Relaxed structures: I4/mcm CuAl2(211) on I4/m Ti5Te4(100)

3 cells of CuAl2(211) on 3 of Ti5Te4(100), with [1-31] along [010]; the film is strained by +4.9% and −1.6% in the plane and −1.1% along its normal. The learned potential PET-MAD placed the film on the substrate, for up to three pairs of terminations. DFT then relaxed up to 6 Å on each side of the interface, with the rest of the substrate held and the rest of the film rigid, and the same atoms of each slab alone.

The interface (60 Al, 30 Cu, 36 Te and 45 Ti atoms), relaxed in r2SCAN+rVV10:
171
Lattice="0 10.152 0 -11.213 0 0 0 0 40.96" pbc="T T F"
Te -7.474 0.631 6.691
Te -3.737 0.631 6.691
Te 0.001 0.631 6.691
Ti -9.346 9.086 7.864
Ti -5.608 9.086 7.864
Ti -1.871 9.086 7.864
Ti -9.343 1.688 8.471
Ti -5.606 1.688 8.471
Ti -1.868 1.688 8.471
Te -7.474 7.308 8.93
Te -3.737 7.308 8.93
Te 0.001 7.308 8.93
Ti -11.21 0.004 9.616
Ti -7.472 0.004 9.616
Ti -3.735 0.004 9.616
Te -7.474 2.917 10.133
Te -3.737 2.917 10.133
Te 0.001 2.917 10.133
Ti -9.341 8.23 10.837
Ti -5.604 8.23 10.837
Ti -1.866 8.23 10.837
Ti -9.34 1.297 11.46
Ti -5.603 1.297 11.46
Ti -1.865 1.297 11.46
Te -9.346 5.666 11.838
Te -5.608 5.666 11.838
Te -1.87 5.666 11.838
Te -11.211 9.565 12.425
Te -7.474 9.565 12.425
Te -3.736 9.565 12.425
Ti -7.475 3.826 12.763
Ti -3.738 3.826 12.763
Ti 0 3.826 12.763
Ti -7.475 6.969 13.406
Ti -3.738 6.969 13.406
Ti 0 6.969 13.406
Te -9.344 2.238 14.067
Te -5.606 2.238 14.067
Te -1.869 2.238 14.067
Ti -9.344 5.076 14.656
Ti -5.606 5.076 14.656
Ti -1.869 5.076 14.656
Te -9.344 7.914 15.245
Te -5.606 7.914 15.245
Te -1.869 7.914 15.245
Ti -7.475 3.183 15.906
Ti -3.738 3.183 15.906
Ti 0 3.183 15.906
Ti -7.475 6.326 16.549
Ti -3.738 6.326 16.549
Ti 0 6.326 16.549
Te -7.473 0.647 16.969
Te -0.004 0.648 16.962
Te -3.747 0.654 16.98
Te -9.348 4.458 17.513
Te -5.608 4.472 17.5
Te -1.865 4.453 17.515
Ti -9.318 8.881 17.811
Ti -5.612 8.877 17.816
Ti -1.901 8.893 17.811
Ti -9.34 1.893 18.667
Ti -5.615 1.931 18.66
Ti -1.873 1.883 18.706
Te -7.47 7.25 19.103
Te -3.746 7.247 19.089
Te -0.015 7.296 19.093
Ti -11.192 0.124 19.71
Ti -7.4 0.079 19.75
Ti -3.845 0.103 19.758
Te -7.467 2.821 20.625
Ti -9.323 8.567 20.599
Ti -1.931 8.608 20.576
Te 0.001 2.778 20.709
Te -3.737 2.856 20.652
Ti -5.586 8.431 20.704
Ti -5.584 1.205 22.051
Ti -9.228 1.26 22.147
Ti -2.004 1.338 22.244
Te -0.029 9.365 22.338
Te -7.486 9.322 22.433
Te -3.737 9.345 22.462
Cu -3.384 4 23.873
Cu -10.995 0.966 24.141
Al -7.034 1.993 24.222
Cu -6.899 7.553 24.242
Al -10.468 5.223 24.443
Al -4.023 1.629 24.472
Al -1.304 2.868 24.54
Al -4.851 6.111 24.522
Al -7.588 5.231 24.692
Al -1.882 5.78 24.78
Al -3.005 8.234 24.822
Al -9.544 2.743 24.887
Al -8.917 9.799 24.871
Al -0.154 8.547 24.978
Cu -5.473 3.754 25.108
Al -5.923 9.713 25.139
Cu -1.819 0.355 25.237
Cu -9.175 7.233 25.256
Cu -7.491 3.311 26.35
Cu -3.805 10.037 26.412
Al -3.455 4.193 26.536
Cu -11.206 6.588 26.458
Al -10.947 0.845 26.636
Al -7.176 7.608 26.712
Al -0.481 4.073 26.888
Al -7.86 0.814 26.991
Al -5.319 1.95 26.99
Al -4.289 7.451 27.013
Al -9.088 5.27 27.061
Al -1.698 8.666 27.197
Al -2.372 1.764 27.307
Al -6.032 5.141 27.278
Al -9.819 8.53 27.379
Cu -9.506 2.751 27.512
Cu -2.077 6.108 27.461
Cu -5.776 9.538 27.63
Cu -0.293 2.225 28.711
Cu -4.009 5.588 28.755
Cu -7.773 8.998 28.755
Al -7.448 3.2 28.945
Al -0.012 6.571 28.987
Al -3.727 9.983 28.983
Al -4.444 3.089 29.279
Al -8.182 6.473 29.279
Al -0.707 9.857 29.279
Al -9.373 0.856 29.358
Al -1.898 4.24 29.358
Al -5.635 7.624 29.358
Al -6.372 0.759 29.627
Al -10.11 4.143 29.627
Al -2.635 7.527 29.627
Cu -2.329 1.738 29.861
Cu -6.067 5.122 29.861
Cu -9.805 8.506 29.861
Cu -4.346 1.248 31.043
Cu -8.084 4.632 31.043
Cu -0.608 8.016 31.043
Al -0.318 2.227 31.305
Al -4.055 5.611 31.305
Al -7.793 8.995 31.305
Al -8.502 2.149 31.535
Al -1.026 5.533 31.535
Al -4.764 8.917 31.535
Al -5.903 3.265 31.628
Al -9.641 6.649 31.628
Al -2.165 10.033 31.628
Al -2.925 3.161 31.889
Al -6.662 6.545 31.889
Al -10.4 9.929 31.889
Cu -6.395 0.747 32.18
Cu -10.133 4.131 32.18
Cu -2.657 7.515 32.18
Cu -8.442 0.295 33.408
Cu -0.966 3.679 33.408
Cu -4.704 7.063 33.408
Al -4.444 1.372 33.648
Al -8.181 4.756 33.648
Al -0.706 8.14 33.648
Al -10.073 2.218 33.822
Al -2.598 5.602 33.822
Al -6.335 8.986 33.822
Al -1.579 1.262 33.935
Al -5.317 4.646 33.935
Al -9.054 8.03 33.935
Al -7.042 2.316 34.024
Al -10.779 5.7 34.024
Al -3.304 9.084 34.024
Cu -3.196 3.302 34.362
Cu -6.934 6.686 34.362
Cu -10.671 10.07 34.362

The strained slab of I4/mcm CuAl2(211) alone (60 Al and 30 Cu atoms), relaxed in r2SCAN+rVV10:
90
Lattice="0 10.152 0 -11.213 0 0 0 0 24" pbc="T T F"
Cu -10.781 0.765 6.909
Cu -3.308 4.147 6.908
Cu -7.044 7.531 6.908
Al -6.819 1.701 7.249
Al -10.556 5.088 7.247
Al -3.08 8.469 7.248
Al -1.201 2.82 7.345
Al -4.938 6.203 7.344
Al -8.674 9.588 7.345
Al -3.908 1.814 7.418
Al -7.646 5.197 7.418
Al -0.168 8.583 7.419
Al -9.479 2.649 7.624
Al -2.002 6.03 7.622
Al -5.739 9.414 7.622
Cu -1.751 0.382 7.874
Cu -5.489 3.765 7.873
Cu -9.226 7.151 7.874
Cu -7.521 3.291 9.074
Cu -0.046 6.676 9.074
Cu -3.783 10.059 9.074
Al -10.965 0.854 9.388
Al -3.49 4.238 9.387
Al -7.228 7.622 9.388
Al -7.977 0.751 9.671
Al -0.501 4.135 9.671
Al -4.24 7.518 9.671
Al -5.384 1.914 9.778
Al -9.122 5.298 9.778
Al -1.646 8.682 9.778
Al -2.362 1.78 9.994
Al -6.1 5.164 9.994
Al -9.837 8.548 9.994
Cu -9.548 2.777 10.228
Cu -2.072 6.161 10.227
Cu -5.81 9.545 10.227
Cu -0.327 2.259 11.446
Cu -4.065 5.643 11.446
Cu -7.802 9.027 11.446
Al -7.507 3.238 11.663
Al -0.032 6.622 11.663
Al -3.77 10.006 11.663
Al -9.423 0.897 12.04
Al -4.494 3.131 11.961
Al -1.947 4.281 12.04
Al -8.232 6.514 11.961
Al -5.685 7.665 12.04
Al -0.757 9.899 11.961
Al -6.422 0.801 12.309
Al -10.16 4.185 12.309
Al -2.684 7.569 12.309
Cu -2.379 1.779 12.543
Cu -6.117 5.163 12.543
Cu -9.854 8.547 12.543
Cu -4.396 1.289 13.726
Cu -8.133 4.673 13.726
Cu -0.658 8.057 13.726
Al -0.367 2.268 13.987
Al -4.105 5.652 13.987
Al -7.843 9.036 13.987
Al -8.551 2.191 14.217
Al -1.076 5.575 14.217
Al -4.814 8.959 14.217
Al -5.953 3.307 14.31
Al -9.69 6.691 14.31
Al -2.215 10.075 14.31
Al -2.974 3.202 14.571
Al -6.712 6.586 14.571
Al -10.45 9.97 14.571
Cu -6.444 0.789 14.863
Cu -10.182 4.173 14.863
Cu -2.707 7.556 14.863
Cu -8.491 0.337 16.091
Cu -1.016 3.721 16.091
Cu -4.754 7.105 16.091
Al -4.493 1.413 16.331
Al -8.231 4.797 16.331
Al -0.756 8.181 16.331
Al -10.123 2.259 16.504
Al -2.647 5.643 16.504
Al -6.385 9.027 16.504
Al -1.629 1.303 16.618
Al -5.367 4.687 16.618
Al -9.104 8.071 16.618
Al -7.091 2.357 16.707
Al -10.829 5.741 16.707
Al -3.354 9.125 16.707
Cu -3.246 3.343 17.045
Cu -6.983 6.727 17.045
Cu -10.721 10.111 17.045
